Relaxed structures from a DFT study of these cases:
- an N dangling bond (backed by three Ga) with O in place of the N near the interface of Al2SiO5 on GaN(0001)
- an N dangling bond (backed by three Ga) near the interface of Al2SiO5 on GaN(0001)

They can include metastable forms and reference structures, such as a clean host or a free molecule. Learned potentials proposed many of the starting structures, and made any amorphous part.

A periodic cell (Al30Ga75H3N74O77Si15, charge +1, net moment 1 μB), relaxed in HSE06:
274
Lattice="11.4785 0 0 -0.4415 11.47 0 0.5053 -0.5656 23.5528" pbc="T T T"
N 7.28 8.559 0.009
N 1.032 10.134 0.05
N 3.613 0.926 0.057
N 0.487 1.666 0.067
N 2.712 3.958 0.113
N 10.309 7.827 0.058
N 9.411 10.87 0.074
O 8.098 5.53 0.213
N 4.99 6.268 0.366
Ga 8.496 0.735 0.495
Ga 5.417 1.469 0.513
Ga 7.586 3.72 0.555
Ga 9.896 5.999 0.633
Ga 3.609 7.587 0.584
Ga 5.918 9.829 0.575
Ga 2.84 10.578 0.631
Ga 2.257 2.182 0.716
Ga 10.707 3.002 0.66
Ga 4.493 4.433 0.684
Ga 1.445 5.299 0.661
Ga 6.798 6.829 0.669
Ga 0.607 8.334 0.675
Ga 8.968 9.082 0.713
Ga -0.305 11.381 0.723
N 8.495 0.688 2.475
N 5.42 1.432 2.491
N 7.613 3.73 2.524
N 5.882 9.871 2.53
N 2.308 2.187 2.634
N 10.708 2.979 2.599
N 4.519 4.478 2.624
N 1.448 5.294 2.602
N 9.848 6.039 2.579
N 6.753 6.81 2.613
N 3.632 7.57 2.562
N 0.58 8.332 2.599
N 8.967 9.096 2.627
N 2.781 10.615 2.575
N -0.323 11.374 2.636
Ga 6.744 0.181 3.179
Ga 3.666 0.924 3.218
Ga 8.93 2.463 3.186
Ga 5.86 3.209 3.196
Ga 2.752 3.986 3.24
Ga 11.16 4.764 3.232
Ga 8.07 5.511 3.194
Ga 4.966 6.286 3.2
Ga 10.291 7.816 3.244
Ga 7.186 8.594 3.232
Ga 4.111 9.347 3.203
Ga 9.371 10.894 3.227
Ga 0.542 1.695 3.264
Ga 1.896 7.062 3.259
Ga 1.023 10.114 3.253
N 6.736 0.176 5.135
N 8.938 2.459 5.136
N 5.85 3.222 5.143
N 8.062 5.519 5.148
N 4.96 6.29 5.148
N 3.646 0.928 5.168
N 0.549 1.691 5.202
N 2.75 3.986 5.181
N 11.155 4.758 5.17
N 1.882 7.062 5.193
N 10.28 7.828 5.183
N 7.173 8.593 5.172
N 4.091 9.352 5.155
N 1.003 10.119 5.193
N 9.378 10.886 5.17
Ga 11.585 -0.093 5.838
Ga 8.497 0.686 5.801
Ga 5.408 1.446 5.793
Ga 2.321 2.202 5.826
Ga 10.699 2.974 5.796
Ga 7.614 3.732 5.779
Ga 4.524 4.506 5.784
Ga 1.44 5.272 5.813
Ga 9.829 6.036 5.787
Ga 6.725 6.797 5.781
Ga 3.657 7.569 5.812
Ga 0.566 8.342 5.839
Ga 8.94 9.099 5.809
Ga 5.846 9.866 5.807
Ga 2.769 10.617 5.834
N 8.5 0.685 7.746
N 5.391 1.456 7.734
N 10.701 2.974 7.741
N 7.608 3.731 7.726
N 4.509 4.51 7.731
N 9.835 6.038 7.724
N 6.711 6.799 7.727
N 11.572 -0.099 7.797
N 2.309 2.2 7.786
N 1.439 5.277 7.752
N 3.649 7.566 7.752
N 0.57 8.358 7.786
N 8.935 9.092 7.757
N 5.832 9.867 7.755
N 2.753 10.613 7.793
Ga 8.055 5.532 8.312
Ga 6.723 0.192 8.359
Ga 3.647 0.922 8.413
Ga 0.527 1.693 8.396
Ga 8.94 2.471 8.377
Ga 5.828 3.244 8.362
Ga 2.755 4.003 8.39
Ga 11.154 4.758 8.358
Ga 4.949 6.281 8.401
Ga 1.891 7.061 8.396
Ga 10.278 7.823 8.371
Ga 7.16 8.58 8.375
Ga 4.076 9.329 8.441
Ga 9.353 10.867 8.427
Ga 0.993 10.136 8.478
N 8.069 5.544 10.236
N 6.712 0.223 10.283
N 8.947 2.489 10.335
N 5.814 3.262 10.305
N 11.162 4.752 10.304
N 1.889 7.06 10.326
N 10.305 7.81 10.307
N 7.142 8.57 10.317
N 3.639 0.921 10.377
N 0.502 1.689 10.358
N 2.734 4.003 10.353
N 4.934 6.262 10.356
N 4.068 9.304 10.394
N 9.306 10.86 10.397
N 0.974 10.168 10.491
Ga 9.826 6.035 10.847
Ga 5.403 1.467 10.938
Ga 2.285 2.204 10.881
Ga 7.595 3.789 10.851
Ga 1.427 5.301 10.944
Ga 6.714 6.776 10.886
Ga 5.843 9.885 10.92
Ga 11.479 -0.066 11.043
Ga 8.442 0.715 10.964
Ga 10.698 3.003 10.968
Ga 4.496 4.506 11.021
Ga 0.576 8.323 10.956
Ga 8.913 9.023 11.005
Ga 3.634 7.523 11.108
Ga 2.808 10.603 11.107
H 9.061 8.707 12.497
O 5.967 10.335 12.64
O 2.227 2.074 12.745
O 7.559 3.82 12.698
O 9.776 5.659 12.689
O 6.824 6.396 12.671
O 8.337 1.076 12.834
O 5.448 1.82 12.801
O 1.156 5.472 12.833
O 0.925 8.193 12.783
O 11.061 0.367 12.892
O 11.102 3.152 12.873
O 4.145 4.163 12.88
O 3.532 7.09 12.885
O 3.259 10.54 12.887
Al 7.108 2.257 13.414
Al 0.598 1.763 13.496
Al 11.131 4.827 13.463
Al 8.177 5.43 13.486
Al 3.858 2.253 13.581
Al 2.1 6.688 13.76
Al 9.486 0.172 13.891
O 8.109 10.086 14.031
Si 6.425 10.062 14.12
Si 0.517 8.839 14.212
Al 6.345 7.038 14.273
Si 4.238 4.786 14.398
Si 2.828 10.847 14.384
O 10.466 8.92 14.532
O 1.305 10.227 14.452
O 8.121 7.041 14.592
O 5.92 8.631 14.641
O 3.445 0.947 14.699
O 5.505 5.622 14.827
O 8.691 4.486 14.874
Al 8.803 8.637 14.873
O 2.884 5.496 15.031
O 7.129 2.329 15.094
O 4.077 3.275 15.099
O 1.114 7.548 15.096
O 6.461 -0.322 15.213
O 0.741 1.651 15.165
O 11.164 5.227 15.237
O 9.691 0.708 15.486
O 3.508 10.296 15.829
Si 9.737 4.737 15.992
Al 11.539 6.741 16.438
O 8.523 9.176 16.461
Al 5.53 -0.343 16.646
Al 0.989 0.774 16.563
Al 3.542 2.344 16.634
Si 6.653 2.403 16.573
O 5.268 1.509 16.836
O 10.059 3.343 16.802
O 1.705 3.471 16.839
Al 2.699 4.993 16.856
O 9.692 6.095 16.924
O 0.703 10.532 16.891
Al 9.443 1.335 17.022
O 6.527 3.868 17.175
O 2.623 0.943 17.282
O 1.437 6.151 17.4
Al 2.582 10.611 17.366
O 3.861 6.567 17.471
O 6.743 6.801 17.544
O 11.114 8.109 17.458
O 7.749 1.65 17.596
Al 11.669 3.224 17.619
O 3.892 3.825 17.694
O 11.267 1.382 17.871
Si 8.12 9.695 17.881
O 6.524 10.184 17.893
Si 0.352 9.389 18.006
O 9.371 -0.306 18.223
Al 8.442 6.75 18.157
Si 5.304 6.871 18.21
O 1.993 9.016 18.181
O 4.144 10.763 18.192
Al 2.437 7.286 18.382
Al 5.437 3.993 18.494
O 8.4 8.416 18.858
O 11.321 4.177 19.025
O 4.892 8.175 19.079
Al 5.3 9.868 19.123
O 11.229 10.194 19.236
Al 10.728 0.154 19.265
O 8.813 5.348 19.26
O 5.362 5.591 19.297
O 9.216 2.616 19.449
Al 7.559 1.923 19.469
Si 9.816 4.164 19.625
O 6.125 2.918 19.685
O 2.233 6.926 20.015
O 7.433 0.351 20.255
O 10.695 0.948 20.902
O 5.477 10.002 20.927
Al 5.589 6.018 20.993
O 10.244 3.891 21.242
O 1.748 -0.362 21.32
O 1.444 2.582 21.34
O 2.427 4.708 21.335
O 9.488 7.26 21.277
O 6.386 7.522 21.265
O 7.711 2.485 21.378
O 3 9.118 21.36
O 8.12 9.786 21.374
Al 9.464 2.253 21.514
O 4.592 2.392 21.478
O 0.467 6.06 21.495
Si 2.424 6.341 21.5
O 0.323 8.628 21.455
Si 6.873 10.777 21.466
Si 6.136 2.996 21.593
Al 0.538 4.232 21.619
O 4.096 6.719 21.593
Al 8.004 8.074 21.646
Al 4.639 8.503 21.638
O 6.11 4.605 21.727
Al 0.832 1.004 21.761
Al 3.096 3.162 21.821
Si 1.57 9.615 21.83
Si 10.955 7.309 21.863
H 4.071 0.392 22.592
H 9.908 10.23 22.61
N 7.219 -0.368 23.246
N 9.487 1.959 23.418
N 2.35 6.528 23.395
N 6.314 2.691 23.474
N 11.711 4.18 23.535
N 4.677 8.765 23.528

A periodic cell (Al30Ga75H3N74O77Si15), relaxed in HSE06:
274
Lattice="11.4785 0 0 -0.4415 11.47 0 0.5053 -0.5656 23.5528" pbc="T T T"
N 3.588 0.925 0.041
N 7.247 8.58 0.048
N 0.463 1.665 0.069
N 2.69 3.965 0.098
N 10.27 7.834 0.069
N 0.994 10.133 0.054
N 9.377 10.875 0.083
O 8.076 5.543 0.252
Ga 8.456 0.734 0.497
Ga 5.386 1.493 0.503
Ga 3.642 7.532 0.538
Ga 7.569 3.736 0.551
Ga 4.504 4.514 0.59
Ga 1.413 5.298 0.638
Ga 9.869 6.005 0.629
Ga 6.698 6.817 0.631
Ga 5.855 9.823 0.562
Ga 2.82 10.554 0.598
Ga 2.241 2.191 0.697
Ga 10.682 3.004 0.653
Ga 0.583 8.326 0.662
Ga 8.936 9.083 0.728
Ga -0.333 11.38 0.723
N 8.471 0.689 2.48
N 5.396 1.442 2.483
N 7.595 3.731 2.522
N 3.616 7.56 2.535
N 5.85 9.878 2.527
N 2.292 2.19 2.62
N 10.688 2.979 2.598
N 4.509 4.496 2.559
N 1.427 5.293 2.587
N 9.833 6.041 2.583
N 6.719 6.811 2.589
N 0.561 8.332 2.593
N 8.947 9.099 2.642
N 2.759 10.616 2.559
N -0.346 11.378 2.639
Ga 6.716 0.185 3.169
Ga 3.645 0.923 3.199
Ga 8.909 2.466 3.179
Ga 5.832 3.225 3.167
Ga 2.75 3.996 3.199
Ga 11.144 4.766 3.221
Ga 8.045 5.522 3.169
Ga 4.944 6.287 3.176
Ga 1.885 7.061 3.235
Ga 10.275 7.817 3.239
Ga 7.156 8.591 3.209
Ga 4.082 9.338 3.177
Ga 1.005 10.114 3.238
Ga 9.35 10.898 3.227
Ga 0.527 1.7 3.253
N 6.721 0.181 5.131
N 8.924 2.462 5.134
N 5.833 3.229 5.125
N 8.048 5.523 5.135
N 4.946 6.289 5.134
N 4.073 9.35 5.141
N 3.632 0.93 5.157
N 0.539 1.694 5.197
N 2.744 3.988 5.156
N 11.145 4.758 5.165
N 1.87 7.062 5.18
N 10.269 7.83 5.183
N 7.158 8.594 5.16
N 0.99 10.12 5.185
N 9.365 10.891 5.171
Ga 11.574 -0.091 5.829
Ga 8.482 0.689 5.794
Ga 5.393 1.454 5.778
Ga 2.312 2.208 5.811
Ga 10.687 2.976 5.788
Ga 7.598 3.737 5.763
Ga 4.511 4.509 5.771
Ga 1.433 5.271 5.795
Ga 9.816 6.035 5.774
Ga 6.71 6.797 5.764
Ga 3.645 7.567 5.795
Ga 0.557 8.341 5.827
Ga 8.925 9.1 5.796
Ga 5.83 9.866 5.788
Ga 2.757 10.617 5.818
N 8.495 0.687 7.743
N 5.382 1.461 7.725
N 10.696 2.976 7.737
N 7.6 3.732 7.717
N 4.503 4.51 7.724
N 1.436 5.274 7.741
N 9.83 6.037 7.717
N 6.704 6.796 7.715
N 3.645 7.563 7.741
N 8.929 9.094 7.748
N 5.825 9.869 7.741
N 11.566 -0.096 7.793
N 2.305 2.203 7.78
N 0.568 8.357 7.779
N 2.748 10.615 7.783
Ga 6.715 0.196 8.343
Ga 8.05 5.533 8.304
Ga 3.641 0.922 8.407
Ga 0.523 1.697 8.39
Ga 8.935 2.474 8.371
Ga 5.822 3.247 8.359
Ga 2.752 4.004 8.389
Ga 11.151 4.759 8.353
Ga 4.944 6.28 8.396
Ga 1.889 7.057 8.386
Ga 10.273 7.823 8.358
Ga 7.153 8.579 8.356
Ga 4.069 9.327 8.425
Ga 9.348 10.868 8.421
Ga 0.99 10.137 8.468
N 8.073 5.546 10.23
N 6.71 0.227 10.266
N 8.949 2.492 10.332
N 5.814 3.265 10.307
N 11.166 4.754 10.303
N 1.894 7.053 10.317
N 10.306 7.811 10.295
N 7.14 8.567 10.296
N 3.639 0.916 10.377
N 0.503 1.693 10.354
N 2.739 4.004 10.358
N 4.938 6.257 10.355
N 4.068 9.298 10.378
N 9.308 10.859 10.401
N 0.977 10.172 10.482
Ga 9.83 6.038 10.846
Ga 5.404 1.468 10.936
Ga 2.287 2.204 10.883
Ga 7.598 3.793 10.851
Ga 6.718 6.776 10.883
Ga 0.58 8.323 10.938
Ga 5.843 9.883 10.893
Ga 11.485 -0.062 11.042
Ga 8.438 0.716 10.957
Ga 10.7 3.006 10.973
Ga 4.497 4.505 11.039
Ga 1.43 5.3 10.954
Ga 8.908 9.018 10.993
Ga 3.635 7.519 11.105
Ga 2.813 10.593 11.109
H 9.02 8.652 12.478
O 6.004 10.341 12.605
O 2.234 2.089 12.744
O 7.573 3.83 12.699
O 9.793 5.67 12.69
O 6.849 6.406 12.669
O 0.958 8.189 12.747
O 8.343 1.089 12.825
O 5.456 1.824 12.797
O 11.085 0.382 12.895
O 11.107 3.161 12.878
O 4.156 4.161 12.912
O 1.179 5.456 12.854
O 3.558 7.07 12.882
O 3.29 10.46 12.88
Al 7.112 2.265 13.415
Al 0.616 1.78 13.512
Al 11.136 4.834 13.485
Al 8.196 5.431 13.497
Al 3.865 2.242 13.599
Al 2.151 6.649 13.785
Al 9.503 0.191 13.875
O 8.144 10.098 13.995
Si 6.459 10.078 14.088
Si 0.554 8.818 14.178
Al 6.361 7.043 14.271
Si 4.278 4.766 14.441
Si 2.869 10.804 14.378
O 10.497 8.884 14.466
O 1.34 10.195 14.452
O 3.457 0.902 14.649
O 8.133 7.039 14.605
O 5.955 8.648 14.613
O 5.558 5.605 14.829
Al 8.838 8.638 14.834
O 8.766 4.489 14.872
O 7.125 2.404 15.087
O 4.099 3.253 15.13
O 2.95 5.507 15.096
O 1.156 7.534 15.068
O 6.486 -0.288 15.157
O 0.785 1.72 15.184
O 11.196 5.254 15.26
O 9.719 0.764 15.452
O 3.562 10.29 15.835
Si 9.771 4.766 16.026
Al 0.104 6.765 16.429
O 8.617 9.241 16.402
Al 5.624 -0.379 16.643
Al 1.091 0.86 16.584
Si 6.694 2.44 16.583
Al 3.67 2.395 16.736
O 5.332 1.516 16.837
O 10.103 3.381 16.855
O 0.789 10.611 16.89
Al 9.501 1.356 17.003
O 1.751 3.523 16.974
Al 2.77 5.038 16.962
O 9.706 6.122 16.953
O 6.603 3.887 17.232
O 2.717 0.999 17.305
O 1.469 6.194 17.416
O 11.175 8.176 17.377
Al 2.67 10.649 17.385
O 7.797 1.622 17.541
Al 11.698 3.26 17.708
O 4.005 3.882 17.738
O 3.895 6.61 17.694
O 6.713 6.78 17.744
Si 8.153 9.704 17.819
O 6.543 10.137 17.76
O 11.306 1.402 17.881
Si 0.408 9.44 17.964
O 9.381 -0.28 18.218
Al 8.435 6.74 18.224
O 2.036 9.062 18.186
O 4.225 10.803 18.205
Al 2.421 7.329 18.447
Si 5.321 6.895 18.526
Al 5.553 4.078 18.6
O 8.454 8.45 18.805
O 11.307 4.114 19.165
Al 5.451 10.057 19.213
O 11.256 10.204 19.203
Al 10.755 0.154 19.25
O 8.832 5.325 19.27
O 4.972 8.302 19.275
Al 7.534 1.731 19.402
O 9.15 2.564 19.488
O 6.18 2.806 19.645
O 5.373 5.582 19.551
Si 9.759 4.11 19.681
O 7.111 0.071 19.973
O 2.083 6.961 20.052
O 10.68 0.908 20.901
O 5.352 10.019 21.076
O 1.737 -0.373 21.323
O 1.414 2.569 21.327
O 10.136 3.83 21.301
O 2.327 4.721 21.321
O 9.405 7.313 21.291
O 7.648 1.969 21.355
O 4.602 2.588 21.436
O 6.349 7.49 21.355
O 2.928 9.044 21.38
O 8.034 9.832 21.36
Al 9.426 2.167 21.524
Si 6.229 2.929 21.52
O 6.667 4.467 21.508
Al 5.666 5.87 21.512
O 0.318 6.036 21.49
Si 2.407 6.352 21.501
O 4.047 6.675 21.521
Al 4.608 8.432 21.536
O 0.238 8.646 21.473
Si 6.758 10.788 21.48
Al 0.462 4.234 21.588
Al 7.934 8.114 21.7
Al 0.822 0.992 21.765
Al 3.049 3.201 21.805
Si 1.521 9.592 21.833
Si 10.878 7.314 21.865
H 4.043 0.365 22.575
H 9.886 10.227 22.619
N 7.18 -0.348 23.256
N 9.46 1.953 23.429
N 6.318 2.697 23.432
N 2.316 6.52 23.381
N 11.676 4.175 23.528
N 5.487 5.71 23.542
N 4.633 8.737 23.502

A periodic cell (Al30Ga75H3N74O77Si15, charge +2), relaxed in HSE06:
274
Lattice="11.4785 0 0 -0.4415 11.47 0 0.5053 -0.5656 23.5528" pbc="T T T"
N 3.615 0.915 0.05
N 1.052 10.134 0.032
N 0.483 1.663 0.079
N 2.706 3.941 0.133
N 10.341 7.824 0.06
N 9.42 10.854 0.064
O 8.146 5.521 0.21
Ga 3.663 7.535 0.43
Ga 8.512 0.717 0.512
Ga 5.416 1.429 0.537
Ga 7.614 3.71 0.512
Ga 9.928 5.996 0.636
Ga 6.848 6.81 0.612
Ga 5.942 9.815 0.556
Ga 2.852 10.561 0.629
Ga 2.246 2.159 0.722
Ga 10.694 2.99 0.659
Ga 1.444 5.285 0.68
Ga 0.635 8.335 0.673
Ga 8.976 9.064 0.692
Ga -0.301 11.368 0.717
Ga 4.459 4.355 0.771
N 3.682 7.51 2.434
N 8.505 0.667 2.481
N 5.426 1.412 2.498
N 7.62 3.712 2.502
N 6.745 6.786 2.544
N 5.897 9.846 2.507
N 2.317 2.162 2.636
N 10.71 2.963 2.596
N 1.457 5.268 2.608
N 9.861 6.024 2.576
N 0.606 8.313 2.59
N 8.976 9.071 2.606
N 2.797 10.585 2.565
N -0.314 11.351 2.628
N 4.525 4.46 2.651
Ga 6.753 0.153 3.176
Ga 3.673 0.896 3.224
Ga 8.933 2.447 3.185
Ga 5.884 3.184 3.203
Ga 11.163 4.745 3.237
Ga 8.075 5.491 3.17
Ga 4.986 6.268 3.196
Ga 1.934 7.04 3.22
Ga 10.307 7.799 3.235
Ga 7.196 8.565 3.208
Ga 4.129 9.301 3.156
Ga 1.034 10.095 3.249
Ga 9.379 10.869 3.223
Ga 0.542 1.674 3.261
Ga 2.748 3.958 3.261
N 6.741 0.15 5.127
N 8.942 2.44 5.134
N 5.857 3.199 5.143
N 8.062 5.501 5.126
N 4.97 6.267 5.133
N 7.181 8.562 5.146
N 4.098 9.314 5.117
N 3.652 0.903 5.168
N 0.553 1.671 5.197
N 2.755 3.96 5.19
N 11.16 4.737 5.171
N 1.901 7.039 5.16
N 10.288 7.806 5.171
N 1.009 10.096 5.184
N 9.382 10.863 5.162
Ga 11.588 -0.115 5.828
Ga 8.5 0.664 5.795
Ga 5.416 1.42 5.792
Ga 2.323 2.174 5.828
Ga 10.703 2.952 5.799
Ga 7.622 3.715 5.777
Ga 4.53 4.482 5.785
Ga 1.447 5.255 5.808
Ga 9.829 6.016 5.778
Ga 6.733 6.775 5.778
Ga 3.665 7.542 5.803
Ga 0.576 8.313 5.82
Ga 8.944 9.074 5.799
Ga 5.853 9.835 5.785
Ga 2.78 10.584 5.816
N 8.499 0.666 7.739
N 5.397 1.431 7.732
N 10.705 2.951 7.745
N 7.611 3.712 7.724
N 4.51 4.486 7.731
N 1.441 5.254 7.749
N 9.832 6.015 7.717
N 6.711 6.776 7.723
N 3.65 7.536 7.739
N 8.933 9.07 7.746
N 5.839 9.841 7.734
N 11.572 -0.117 7.784
N 2.312 2.174 7.786
N 0.568 8.325 7.768
N 2.757 10.583 7.777
Ga 8.055 5.511 8.315
Ga 6.727 0.162 8.356
Ga 3.651 0.895 8.398
Ga 0.531 1.669 8.398
Ga 8.941 2.449 8.377
Ga 5.832 3.221 8.359
Ga 2.754 3.976 8.392
Ga 11.153 4.739 8.356
Ga 4.949 6.257 8.402
Ga 1.892 7.039 8.391
Ga 10.272 7.8 8.363
Ga 7.161 8.558 8.375
Ga 4.086 9.299 8.416
Ga 0.986 10.106 8.446
Ga 9.353 10.848 8.411
N 8.063 5.525 10.24
N 6.716 0.191 10.287
N 8.946 2.469 10.339
N 5.814 3.239 10.304
N 11.158 4.735 10.305
N 1.882 7.04 10.324
N 10.285 7.789 10.303
N 7.14 8.549 10.322
N 3.645 0.889 10.365
N 0.509 1.666 10.367
N 2.727 3.969 10.364
N 4.928 6.236 10.361
N 4.077 9.272 10.361
N 9.305 10.849 10.376
N 0.953 10.137 10.452
Ga 5.409 1.442 10.925
Ga 2.295 2.164 10.893
Ga 7.594 3.771 10.853
Ga 1.424 5.279 10.945
Ga 9.819 6.015 10.853
Ga 6.708 6.754 10.893
Ga 0.557 8.299 10.938
Ga 5.838 9.859 10.931
Ga 11.472 -0.092 11.03
Ga 8.446 0.695 10.962
Ga 10.701 2.983 10.961
Ga 4.491 4.476 11.02
Ga 8.91 9.017 11.001
Ga 2.787 10.558 11.018
Ga 3.628 7.505 11.101
H 9.068 8.831 12.513
O 7.569 3.806 12.704
O 9.77 5.651 12.703
O 6.813 6.378 12.684
O 5.917 10.286 12.667
O 8.331 1.038 12.848
O 5.468 1.805 12.791
O 2.264 1.939 12.772
O 1.155 5.458 12.837
O 0.827 8.157 12.781
O 3.122 10.337 12.802
O 11.036 0.344 12.891
O 11.125 3.135 12.869
O 4.119 4.115 12.881
O 3.505 7.086 12.883
Al 7.12 2.244 13.407
Al 0.591 1.728 13.482
Al 11.13 4.812 13.465
Al 8.171 5.422 13.505
Al 3.882 2.184 13.594
Al 2.064 6.709 13.751
Al 9.471 0.126 13.904
O 8.045 10.072 14.138
Si 0.4 8.818 14.195
Si 6.359 10.03 14.16
Al 6.291 6.994 14.281
Si 2.688 10.701 14.265
Si 4.173 4.748 14.39
O 1.105 10.28 14.353
O 3.738 0.718 14.647
O 8.058 7.007 14.647
O 10.368 8.835 14.6
O 5.88 8.59 14.677
O 5.46 5.558 14.83
O 8.7 4.464 14.883
O 2.858 5.515 15.043
Al 8.703 8.608 14.995
O 0.859 1.679 15.143
O 7.103 2.315 15.097
O 3.936 3.234 15.1
O 1.087 7.581 15.095
O 6.356 -0.342 15.232
O 11.176 5.217 15.245
O 9.779 0.684 15.491
O 3.268 10.103 15.709
Si 9.749 4.721 15.998
Al 4.969 0.007 16.136
Al 11.523 6.755 16.436
Al 0.965 0.752 16.527
Si 6.64 2.442 16.574
O 8.469 9.13 16.602
O 5.176 1.691 16.814
Al 3.422 2.511 16.758
O 10.078 3.326 16.801
O 1.768 3.5 16.922
Al 2.727 5.093 16.871
O 9.701 6.084 16.928
O 0.658 10.516 16.895
Al 9.444 1.246 17.039
O 2.653 0.917 17.159
O 6.6 3.892 17.23
Al 2.521 10.526 17.313
O 1.443 6.198 17.401
O 3.877 6.626 17.494
O 11.099 8.103 17.485
O 7.729 1.636 17.591
Al 11.678 3.231 17.624
O 6.764 6.872 17.633
O 3.936 3.957 17.743
O 11.331 1.402 17.876
O 4.175 10.79 17.9
Si 0.318 9.386 18.037
Si 8.219 9.664 18.065
O 9.482 -0.274 18.238
Al 8.498 6.759 18.191
Si 5.307 6.966 18.246
O 1.967 9.033 18.21
Al 2.433 7.322 18.398
O 6.767 10.227 18.374
Al 5.494 4.088 18.529
O 11.317 4.2 19.006
O 8.588 8.36 18.989
Al 5.242 9.973 19.011
O 4.824 8.267 19.096
Al 10.811 0.203 19.297
O 8.825 5.365 19.294
O 11.245 10.199 19.277
Al 7.558 2.008 19.379
O 5.378 5.67 19.36
O 9.186 2.654 19.502
Si 9.837 4.193 19.662
O 6.23 3.092 19.783
O 2.208 6.963 20.02
O 7.653 0.784 20.671
O 10.715 1.006 20.898
O 5.478 10.238 20.861
Al 5.526 6.214 20.998
O 10.306 3.884 21.244
O 6.375 7.677 21.21
O 1.703 -0.324 21.319
O 2.472 4.74 21.326
O 9.511 7.281 21.299
O 3.02 9.278 21.292
O 8.119 9.885 21.314
O 1.486 2.602 21.35
O 0.366 8.62 21.448
Al 9.378 2.271 21.49
O 4.659 2.572 21.478
O 0.492 6.062 21.503
Si 2.387 6.366 21.498
Al 8.04 8.162 21.55
Si 6.896 10.892 21.498
O 7.805 3.141 21.616
Al 0.559 4.228 21.637
O 4.047 6.873 21.586
Al 4.643 8.678 21.574
Al 0.817 1.049 21.78
Si 6.188 3.12 21.756
Al 3.11 3.204 21.843
Si 1.572 9.661 21.813
Si 10.979 7.318 21.871
O 5.864 4.906 22.118
H 4.072 0.357 22.584
H 9.916 10.239 22.598
N 7.227 -0.381 23.282
N 9.482 1.92 23.401
N 2.362 6.507 23.386
N 6.296 2.667 23.52
N 11.726 4.167 23.541
N 5.638 5.464 23.519
N 7.797 7.989 23.497
N 4.701 8.766 23.482
